Relaxed structures: P63/mmc PtSb(10-10) on P6/mmm YB2(11-20)

3 cells of PtSb(10-10) on 3 of YB2(11-20), with [1-21-3] along [1-101]; the film is strained by −0.1% and −4.0% in the plane and +2.4% along its normal. The learned potential PET-MAD placed the film on the substrate, for up to three pairs of terminations. DFT then relaxed up to 6 Å on each side of the interface, with the rest of the substrate held and the rest of the film rigid, and the same atoms of each slab alone.

The interface (42 B, 24 Pt, 24 Sb and 21 Y atoms), relaxed in r2SCAN+rVV10:
111
Lattice="3.86 5.7085 0 -7.72 5.7085 0 0 0 38.4" pbc="T T F"
Y -7.715 5.709 6.524
Y -3.855 5.709 6.524
Y 0.005 5.709 6.524
B -1.93 2.02 6.958
B -1.929 3.691 6.957
B 1.931 3.691 6.957
B -5.79 7.729 6.958
B -1.93 7.729 6.958
B -1.929 9.4 6.957
B -5.792 4.794 8.319
B -1.932 4.794 8.319
B 1.928 4.794 8.319
B -5.79 6.621 8.315
B -1.93 6.621 8.315
B 1.93 6.621 8.315
Y -3.859 2.855 8.398
Y 0.001 2.855 8.398
Y -3.859 8.563 8.398
Y 0.001 0.001 9.977
B -1.93 1.908 10.047
B -1.931 3.801 10.046
B 1.929 3.801 10.046
Y -3.859 5.709 9.977
Y 0.001 5.709 9.977
B -5.79 7.617 10.047
B -1.93 7.617 10.047
B -1.931 9.509 10.046
Y -3.86 2.854 11.661
Y 0 2.854 11.661
B -5.79 4.757 11.661
B -1.93 4.757 11.661
B 1.93 4.757 11.661
B -5.79 6.66 11.661
B -1.93 6.66 11.661
B 1.93 6.66 11.661
Y -3.86 8.563 11.661
B -1.932 1.905 13.269
B -1.935 3.811 13.286
B 1.932 3.803 13.269
Y -7.706 5.699 13.316
Y -0.013 5.718 13.317
B -5.785 7.606 13.286
B -1.931 7.623 13.312
B -1.929 9.502 13.312
Y -3.86 5.708 13.351
Y 0 2.854 14.85
B 1.918 4.758 14.911
B 1.942 6.659 14.911
Y -3.844 2.871 14.968
B -5.806 4.766 15.011
B -1.918 4.803 15.007
B -5.802 6.614 15.006
B -1.914 6.651 15.012
Y -3.876 8.545 14.967
B -1.85 2.036 16.317
B 1.85 3.672 16.316
B -1.93 3.752 16.444
B -5.79 7.665 16.443
B -1.877 7.697 16.424
B -1.983 9.429 16.424
Y 0.152 5.684 16.677
Y 3.708 5.731 16.675
Y -3.86 5.708 16.895
Sb -0.005 2.85 17.964
Pt -2.01 4.387 18.589
Pt -5.709 7.034 18.587
Sb -1.414 7.021 18.703
Sb -2.446 10.108 18.704
Pt -0.519 0.39 19.696
Pt 0.518 5.324 19.697
Pt -4.211 3.462 19.903
Pt -3.509 7.958 19.903
Sb -2.418 1.845 20.894
Sb 2.417 3.867 20.892
Sb -3.861 5.71 21.108
Sb -0.737 4.717 21.983
Sb -6.984 6.704 21.982
Sb -1.931 8.564 22.108
Pt 0.056 7.041 23.209
Pt -3.918 10.088 23.208
Pt -1.259 2.343 23.365
Pt 1.258 3.369 23.364
Pt -5.183 5.236 23.412
Pt -2.539 6.185 23.412
Sb -3.218 3.807 24.61
Sb 1.929 5.71 24.61
Sb -4.504 7.613 24.61
Sb -0.001 2.857 25.752
Sb -6.434 4.759 25.752
Sb -1.287 6.662 25.752
Pt -0.643 0.478 27.012
Pt -1.929 4.284 27.012
Pt 0.639 5.235 27.012
Pt -5.794 7.137 27.012
Pt -3.216 8.089 27.012
Pt -0.647 9.04 27.012
Sb 2.57 3.805 28.251
Sb -3.863 5.708 28.251
Sb 1.283 7.611 28.251
Sb 0.641 0.954 29.448
Sb -0.645 4.76 29.448
Sb -1.932 8.566 29.448
Pt -1.306 2.389 30.59
Pt 1.296 3.322 30.593
Pt -5.137 5.225 30.593
Pt -2.592 6.195 30.59
Pt 0.009 7.127 30.593
Pt -3.879 10.001 30.59
Sb -3.22 3.808 31.882
Sb 1.927 5.711 31.882
Sb -4.506 7.614 31.882

The strained slab of P63/mmc PtSb(10-10) alone (24 Pt and 24 Sb atoms), relaxed in r2SCAN+rVV10:
48
Lattice="3.86 5.7085 0 -7.72 5.7085 0 0 0 26.88" pbc="T T F"
Sb -0.003 2.856 6.794
Sb -6.437 4.759 6.794
Sb -1.29 6.661 6.794
Pt -0.637 0.479 8.066
Pt -1.924 4.285 8.066
Pt 0.63 5.232 8.066
Pt -5.803 7.135 8.066
Pt -3.21 8.091 8.065
Pt -0.657 9.038 8.065
Sb -2.576 1.905 9.173
Sb 2.57 3.807 9.173
Sb -3.863 5.71 9.173
Sb 0.64 0.953 10.389
Sb -0.646 4.759 10.389
Sb -1.933 8.564 10.388
Pt -1.291 2.373 11.63
Pt 1.285 3.339 11.63
Pt -5.148 5.242 11.63
Pt -2.577 6.179 11.63
Pt -0.002 7.145 11.63
Pt -3.864 9.984 11.63
Sb -3.22 3.807 12.87
Sb 1.927 5.71 12.87
Sb -4.506 7.613 12.87
Sb -0.003 2.857 14.012
Sb -6.436 4.76 14.012
Sb -1.29 6.662 14.012
Pt -0.645 0.478 15.272
Pt -1.931 4.284 15.272
Pt 0.637 5.235 15.272
Pt -5.796 7.138 15.272
Pt -3.218 8.089 15.272
Pt -0.65 9.04 15.272
Sb 2.568 3.805 16.511
Sb -3.866 5.708 16.511
Sb 1.281 7.611 16.511
Sb 0.639 0.954 17.708
Sb -0.647 4.76 17.708
Sb -1.934 8.566 17.708
Pt -1.308 2.39 18.85
Pt -2.595 6.195 18.85
Pt -3.881 10.001 18.85
Pt 1.294 3.322 18.852
Pt -5.14 5.225 18.852
Pt 0.007 7.128 18.852
Sb -3.222 3.808 20.142
Sb 1.925 5.711 20.142
Sb -4.508 7.614 20.142
